Relaxed structures: P4/nmm NdOBr(001) on Fd-3m ZnGa2O4(100)

2 cells of NdOBr(001) on 1 of ZnGa2O4(100), with [1-10] along [011]; the film is strained by +2.8% and +2.8% in the plane and −4.8% along its normal. The learned potential PET-MAD placed the film on the substrate, for up to three pairs of terminations. DFT then relaxed up to 6 Å on each side of the interface, with the rest of the substrate held and the rest of the film rigid, and the same atoms of each slab alone.

The strained slab of P4/nmm NdOBr(001) alone (12 Br, 12 Nd and 12 O atoms), relaxed in r2SCAN+rVV10:
36
Lattice="5.8848 0 0 0 5.8848 0 0 0 33.6" pbc="T T F"
Br 0.177 1.346 6.944
Br 3.119 4.288 6.944
Nd 3.12 1.348 8.524
Nd 0.177 4.29 8.524
O 1.648 2.818 9.646
O 4.591 2.818 9.646
O 1.648 5.761 9.646
O 4.591 5.761 9.646
Nd 0.177 1.347 10.774
Nd 3.12 4.29 10.774
Br 3.119 1.346 12.243
Br 0.177 4.289 12.243
Br 0.177 1.347 14.217
Br 3.12 4.289 14.217
Nd 3.119 1.347 15.68
Nd 0.176 4.29 15.68
O 1.647 2.819 16.801
O 4.588 2.818 16.799
O 1.646 5.761 16.799
O 4.59 5.761 16.801
Nd 0.177 1.349 17.92
Nd 3.119 4.292 17.92
Br 3.119 1.346 19.382
Br 0.177 4.289 19.382
Br 0.177 1.347 21.357
Br 3.12 4.289 21.357
Nd 3.12 1.35 22.843
Nd 0.177 4.292 22.843
O 1.652 2.819 24.037
O 4.594 2.821 24.035
O 1.652 5.764 24.035
O 4.595 5.761 24.037
Nd 0.181 1.352 25.221
Nd 3.123 4.295 25.221
Br 3.121 1.346 26.809
Br 0.178 4.288 26.809

The interface (12 Br, 18 Ga, 12 Nd, 48 O and 9 Zn atoms), relaxed in r2SCAN+rVV10:
99
Lattice="5.8848 0 0 0 5.8848 0 0 0 53.76" pbc="T T F"
O 1.43 2.676 6.922
O 4.224 3.878 6.941
Ga 5.842 3.439 7.284
Zn 2.922 2.997 7.977
O 0.058 4.543 9.03
O 5.827 1.24 9.079
O 2.95 1.308 9.203
Ga 4.431 5.833 9.228
Ga 1.42 0.058 9.282
O 2.896 4.616 9.285
Zn 0.006 2.873 10.208
O 1.605 0.027 11.215
Ga 2.963 1.48 11.24
O 4.272 5.873 11.187
O 1.61 2.937 11.337
O 4.279 2.945 11.334
Ga 2.927 4.418 11.258
Zn 5.872 0.001 12.323
O 2.942 1.605 13.235
O 2.942 4.279 13.235
Ga 1.471 2.942 13.33
Ga 4.414 2.942 13.33
O 0 1.605 13.425
O 0 4.279 13.425
Zn 2.942 0 14.37
O 1.337 2.942 15.316
O 4.548 2.942 15.316
Ga 0 1.471 15.411
Ga 0 4.414 15.411
O 1.337 0 15.505
O 4.548 0 15.505
Zn 2.942 2.942 16.451
O 0 1.337 17.396
O 0 4.548 17.396
Ga 1.471 0 17.491
Ga 4.414 0 17.491
O 2.942 1.337 17.586
O 2.942 4.548 17.586
Zn 0 2.942 18.531
O 1.605 0 19.477
O 4.279 0 19.477
Ga 2.942 1.471 19.572
Ga 2.942 4.414 19.572
O 1.605 2.942 19.667
O 4.279 2.942 19.667
Zn 0.003 0.066 20.612
O 2.944 1.617 21.56
Ga 4.424 2.922 21.634
O 2.952 4.263 21.559
Ga 1.462 2.931 21.657
O 5.876 4.286 21.666
O 0.002 1.64 21.79
Zn 3.056 0.005 22.654
Ga 5.839 4.529 23.56
O 1.295 3.042 23.651
O 4.547 3.023 23.679
O 1.381 5.875 23.742
O 4.631 0.05 23.779
Ga 5.825 1.538 23.933
Zn 2.919 3.318 24.702
Ga 1.697 0.099 25.584
O 0.456 1.398 25.794
O 2.832 4.687 25.999
Br 3.344 1.729 26.741
Br 5.812 4.37 26.752
Nd 0.185 1.608 28.261
Nd 3.144 4.514 28.337
O 1.658 0.13 29.363
O 4.607 0.134 29.422
O 1.656 3.05 29.422
O 4.611 3.045 29.453
Nd 0.194 4.54 30.539
Nd 3.129 1.582 30.559
Br 0.191 1.589 32.007
Br 3.134 4.532 32.007
Br 3.134 1.589 33.981
Br 0.192 4.532 33.981
Nd 0.191 1.59 35.444
Nd 3.133 4.532 35.444
O 1.662 0.119 36.565
O 4.603 0.119 36.563
O 1.66 3.061 36.563
O 4.604 3.062 36.565
Nd 3.134 1.592 37.684
Nd 0.191 4.535 37.684
Br 0.191 1.589 39.146
Br 3.134 4.532 39.146
Br 3.134 1.589 41.121
Br 0.192 4.532 41.121
Nd 0.192 1.593 42.607
Nd 3.134 4.535 42.607
O 1.667 0.12 43.801
O 4.608 0.122 43.799
O 1.666 3.064 43.799
O 4.609 3.062 43.801
Nd 3.138 1.595 44.985
Nd 0.195 4.537 44.985
Br 0.193 1.589 46.572
Br 3.135 4.531 46.572
